Relaxed point defects in Zn3BeS4 (I-42m)

Each is one defect in a periodic cell, named by the atoms that it adds and removes. Nearby atoms may have rearranged, and its site needn't be the most stable one. Unless it was free, the lattice is the bulk crystal's, which may come from another functional.

Be in place of one S atom (Be7S23Zn18, charge +3, atomic moments summing to 0.4 μB), relaxed in r2SCAN:
48
Lattice="2.6315 -7.8946 -5.2406 2.6315 7.8946 -5.2406 7.8946 -2.6315 5.2406" pbc="T T T"
Zn 5.346 -2.564 -7.97
Zn 5.174 2.649 -7.715
Zn 8.109 -0.328 -7.568
S 4.049 1.166 -6.467
S 3.953 -4.141 -6.358
S 6.448 -1.301 -6.417
Be 5.583 -5.031 -5.453
Zn 7.935 -2.664 -5.18
Zn 2.651 -2.423 -5.212
Be 5.278 0.007 -5.187
Be 10.438 -0.003 -5.21
Zn 2.659 2.608 -5.24
Zn 7.878 2.619 -5.212
Be 5.256 5.23 -5.217
S 11.729 -4.058 -3.973
S 9.298 -1.225 -3.981
S 6.516 1.216 -3.99
S 4.05 3.998 -3.986
S 6.505 -4.056 -3.95
S 4.069 -1.201 -3.941
Zn 7.835 5.135 -2.741
Zn 7.928 -5.31 -2.619
Zn 5.271 -2.628 -2.586
Zn 10.511 -2.627 -2.613
Zn 2.64 0.027 -2.602
Zn 7.893 -0.002 -2.595
Zn 5.318 2.618 -2.617
Zn 10.465 2.75 -2.479
S 9.104 -3.858 -1.262
S 9.17 -9.071 -1.203
S 6.663 -6.664 -1.225
S 3.864 -3.876 -1.238
S 1.436 -1.358 -1.172
S 6.679 -1.416 -1.227
S 3.889 1.404 -1.224
S 9.158 1.383 -1.226
S 6.7 3.865 -1.223
Be 10.443 -7.899 -0.005
Be 7.903 -2.634 -0.023
Zn 5.321 0.006 -0.01
Be 7.92 2.605 -0.024
Zn 10.463 5.174 0.024
S 9.196 -6.695 1.199
S 6.71 -3.888 1.224
S 3.869 -1.385 1.217
S 9.165 -1.449 1.208
S 6.686 1.413 1.222
Zn 7.929 -0.034 2.441

Be in place of one S atom (Be7S23Zn18, charge +1, atomic moments summing to 0.6 μB), relaxed in r2SCAN:
48
Lattice="2.6315 -7.8946 -5.2406 2.6315 7.8946 -5.2406 7.8946 -2.6315 5.2406" pbc="T T T"
Zn 5.789 1.903 -8.044
Zn 5.337 -2.563 -7.931
Zn 7.69 0.144 -7.843
S 4.112 1.179 -6.498
S 6.47 -1.313 -6.399
S 3.93 -4.156 -6.345
Be 5.559 -5.034 -5.439
Zn 2.714 2.607 -5.295
Zn 7.946 -2.637 -5.196
Be 5.247 -0.042 -5.207
Be 10.449 0.037 -5.235
Zn 7.861 2.649 -5.247
Zn 2.842 -7.713 -4.878
S 6.504 -4.043 -3.952
S 11.788 -4.016 -3.992
S 9.317 -1.233 -3.969
S 6.509 1.198 -3.994
S 4.047 4.006 -3.99
S 4.032 -1.226 -3.931
Zn 7.812 5.245 -2.69
Zn 7.908 -5.309 -2.585
Zn 10.551 -2.638 -2.586
Zn 2.611 0.012 -2.589
Zn 7.892 -0.012 -2.602
Zn 5.327 2.622 -2.636
Zn 5.216 -2.666 -2.547
Zn 10.509 2.747 -2.494
S 9.098 -9.052 -1.254
S 3.796 -3.964 -1.31
S 6.637 -6.659 -1.223
S 9.105 -3.851 -1.237
S 6.654 -1.413 -1.215
S 3.886 1.417 -1.23
S 9.161 1.39 -1.236
S 6.699 3.863 -1.226
S 1.398 -1.31 -1.124
Be 10.413 -8.003 0.046
Be 2.645 -2.657 -0.023
Be 7.887 -2.632 0.001
Zn 5.27 -0.014 0.04
Be 7.951 2.64 -0.018
Zn 10.461 -5.134 0.103
S 9.167 -1.414 1.201
S 6.684 1.441 1.215
S 9.216 -6.761 1.252
S 6.675 -3.86 1.256
S 3.78 -1.335 1.262
Zn 7.875 -0.037 2.469

Be in place of one S atom (Be7S23Zn18, charge -1, atomic moments summing to 0.6 μB), loosely relaxed in r2SCAN:
48
Lattice="2.6315 -7.8946 -5.2406 2.6315 7.8946 -5.2406 7.8946 -2.6315 5.2406" pbc="T T T"
Zn 5.252 -2.557 -7.933
Zn 5.654 2.202 -7.762
Zn 7.603 0.414 -7.544
S 4.044 -3.996 -6.556
S 6.464 -1.261 -6.412
S 4.023 1.17 -6.431
Be 5.35 -5.185 -5.43
Zn 2.694 -7.691 -5.28
Zn 2.62 -2.709 -5.204
Zn 7.92 -2.632 -5.214
Be 5.219 -0.065 -5.196
Be 10.603 -0.026 -5.187
Be 4.241 -6.635 -4.236
S 11.746 -4.011 -4.092
S 6.494 -4.045 -4.018
S 4.008 -1.275 -3.971
S 9.317 -1.243 -3.964
S 6.5 1.203 -4.017
S 4.025 4.061 -4.034
Zn 5.28 2.65 -2.69
Zn 7.874 -5.281 -2.613
Zn 5.233 -2.687 -2.599
Zn 10.557 -2.691 -2.62
Zn 2.59 -0.021 -2.626
Zn 7.877 -0.022 -2.61
S 9.033 -9.089 -1.332
S 1.359 -1.446 -1.315
S 3.887 1.419 -1.336
S 9.117 1.399 -1.269
S 6.651 3.883 -1.289
S 3.851 -3.856 -1.174
S 9.121 -3.884 -1.214
S 6.637 -1.424 -1.225
S 6.748 -6.624 -1.089
Be 2.581 -2.559 -0.028
Be 7.877 -2.646 0.011
Zn 5.208 0.01 0.003
Zn 10.526 0.007 -0.016
Be 7.889 2.652 -0.04
Zn 5.285 -5.209 0.058
S 9.11 -1.393 1.221
S 6.644 1.423 1.199
S 9.306 -6.857 1.321
S 6.661 -3.826 1.299
S 3.645 -1.186 1.256
Zn 5.124 -2.51 2.536
Zn 7.968 -5.371 2.55
Zn 7.867 0.011 2.604

Be in place of one S atom (Be7S23Zn18, charge -3, atomic moments summing to 0.6 μB), relaxed in r2SCAN:
48
Lattice="2.6315 -7.8946 -5.2406 2.6315 7.8946 -5.2406 7.8946 -2.6315 5.2406" pbc="T T T"
Zn 5.252 -2.502 -7.925
Zn 5.505 2.092 -7.933
S 4.084 -3.962 -6.575
S 6.492 -1.209 -6.449
S 3.963 1.179 -6.379
Be 5.351 -5.235 -5.361
Zn 2.638 -2.717 -5.212
Zn 7.923 -2.573 -5.237
Be 5.23 -0.061 -5.217
Zn 2.622 -7.579 -5.001
Be 4.174 -6.383 -4.247
S 6.553 -3.992 -4.057
S 11.656 -4.027 -4.064
S 4.006 -1.258 -3.963
S 9.331 -1.194 -3.979
S 6.518 1.214 -4.041
S 4.01 4.078 -4.038
Zn 5.292 2.666 -2.72
Zn 4.997 -7.446 -2.613
Zn 7.841 -5.27 -2.631
Zn 5.224 -2.733 -2.628
Zn 10.521 -2.652 -2.602
Zn 2.575 -0.018 -2.562
Zn 7.871 -0.016 -2.617
S 3.931 1.444 -1.368
S 9.01 -9.058 -1.315
S 9.088 1.418 -1.256
S 6.653 3.883 -1.287
S 6.707 -6.625 -1.153
S 3.807 -3.871 -1.229
S 9.105 -3.875 -1.212
S 1.345 -1.413 -1.245
S 6.633 -1.423 -1.242
Be 2.627 -2.585 -0.057
Be 7.941 -7.833 0.019
Zn 5.261 -5.206 -0.041
Be 7.869 -2.636 0.007
Zn 5.147 -0.013 0.005
Zn 10.493 0.025 0.01
Be 7.834 2.639 -0.018
S 3.755 -1.361 1.235
S 9.087 -1.389 1.249
S 6.61 1.391 1.201
S 9.177 -6.721 1.293
S 6.652 -3.836 1.257
Zn 7.951 -5.281 2.583
Zn 5.188 -2.547 2.551
Zn 7.868 0.034 2.661

One Zn vacancy (Be16S64Zn47, charge -2), relaxed in r2SCAN:
127
Lattice="0 -10.5261 -10.4811 -10.5261 0 -10.4811 10.5261 0 -10.4811" pbc="T T T"
S -1.223 -9.303 -27.476
Be 0 -10.524 -26.242
S -4.03 -9.297 -24.975
S 1.227 -9.298 -24.985
S -1.228 -6.494 -24.975
Zn 2.632 -10.517 -23.595
Zn -5.268 -7.904 -23.582
Zn 0.007 -7.893 -23.597
Zn -2.622 -5.258 -23.581
S -6.669 -9.11 -22.204
S -1.406 -9.118 -22.207
S 3.86 -9.118 -22.205
S -3.854 -6.672 -22.202
S 1.405 -6.666 -22.206
S -1.415 -3.857 -22.203
Zn -0.001 -10.524 -20.972
Zn 5.287 -10.524 -20.971
Be -2.633 -7.894 -20.956
Be 2.631 -7.893 -20.968
Zn -0.001 -5.239 -20.972
Be -7.914 -7.911 -20.91
Be -2.614 -2.613 -20.908
S -9.124 -9.123 -19.797
S -1.403 -1.402 -19.795
S -3.864 -9.121 -19.725
S 1.401 -9.121 -19.724
S 6.666 -9.114 -19.728
S -1.404 -6.664 -19.725
S 3.856 -6.669 -19.729
S -6.651 -6.648 -19.718
S -3.877 -3.875 -19.717
S 1.408 -3.86 -19.729
Zn -7.95 -10.47 -18.428
Zn -10.471 -7.949 -18.427
Zn 5.268 -7.904 -18.353
Zn 2.621 -5.257 -18.354
Zn -0.056 -2.576 -18.426
Zn -2.577 -0.054 -18.427
Zn -2.632 -10.517 -18.337
Zn -5.274 -7.895 -18.334
Zn -0.008 -7.893 -18.335
Zn -7.898 -5.271 -18.334
Zn -2.629 -5.252 -18.334
Zn -5.254 -2.627 -18.333
S -6.496 -9.315 -16.968
S 4.033 -9.3 -16.956
S -9.317 -6.493 -16.968
S -4.034 -6.49 -16.954
S 1.224 -6.49 -16.956
S 6.488 -6.486 -16.964
S -6.493 -4.032 -16.954
S -1.211 -4.031 -16.967
S 4.038 -4.037 -16.964
S -4.032 -1.208 -16.966
S 1.222 -1.22 -16.994
S -1.227 -9.3 -16.944
Zn -7.893 -7.891 -15.755
Zn 7.911 -7.91 -15.757
Zn -2.635 -2.632 -15.754
Zn 2.615 -2.613 -15.758
Be -5.264 -10.514 -15.722
Be -0.001 -10.524 -15.682
Zn -2.634 -7.891 -15.699
Zn 2.614 -7.909 -15.704
Be -10.516 -5.262 -15.723
Be -5.264 -5.262 -15.721
Be -0.011 -5.261 -15.721
Be 5.262 -5.262 -15.722
Zn -7.894 -2.633 -15.698
Be -5.263 -0.009 -15.721
S -4.029 -9.315 -14.48
S 1.225 -9.299 -14.456
S -6.494 -6.491 -14.492
S -1.21 -6.495 -14.479
S 4.034 -6.489 -14.486
S -9.318 -4.028 -14.479
S -4.034 -4.032 -14.491
S 1.227 -4.028 -14.494
S 6.49 -4.034 -14.488
S -6.499 -1.207 -14.48
S -1.228 -1.225 -14.505
S 4.029 -1.225 -14.493
Zn -5.252 -7.896 -13.118
Zn -7.898 -5.251 -13.117
Zn -2.629 -5.272 -13.117
Zn 2.621 -5.264 -13.1
Zn -5.276 -2.627 -13.118
Zn -0.008 -2.63 -13.116
Zn 5.267 -2.619 -13.101
Zn -2.632 -0.006 -13.115
Zn -2.575 -10.47 -13.022
Zn -0.055 -7.95 -13.023
Zn -10.473 -2.573 -13.023
Zn -7.953 -0.053 -13.023
S -1.399 -9.125 -11.652
S -3.873 -6.652 -11.731
S 1.413 -6.665 -11.723
S -6.655 -3.871 -11.73
S -1.406 -3.857 -11.725
S 3.852 -3.85 -11.721
S -9.128 -1.397 -11.652
S -3.86 -1.405 -11.725
S 1.404 -1.404 -11.725
S 6.667 -1.413 -11.722
Be -2.609 -7.913 -10.537
Zn -5.263 -5.261 -10.498
Zn 0 -5.284 -10.491
Zn 5.262 -5.261 -10.481
Be -7.918 -2.609 -10.537
Be -2.632 -2.63 -10.488
Be 2.631 -2.629 -10.475
Zn -5.288 0.001 -10.493
S -1.408 -6.664 -9.248
S -3.856 -3.853 -9.247
S 1.402 -3.859 -9.244
S -6.667 -1.408 -9.248
S -1.403 -1.401 -9.243
S 3.861 -1.401 -9.243
Zn -2.621 -5.267 -7.873
Zn -5.269 -2.619 -7.872
Zn 0.007 -2.629 -7.854
Zn 2.631 -0.005 -7.854
S -1.226 -4.032 -6.476
S -4.033 -1.223 -6.475
S 1.225 -1.223 -6.461
Zn -2.616 -2.614 -5.223
S -1.226 -1.223 -3.975
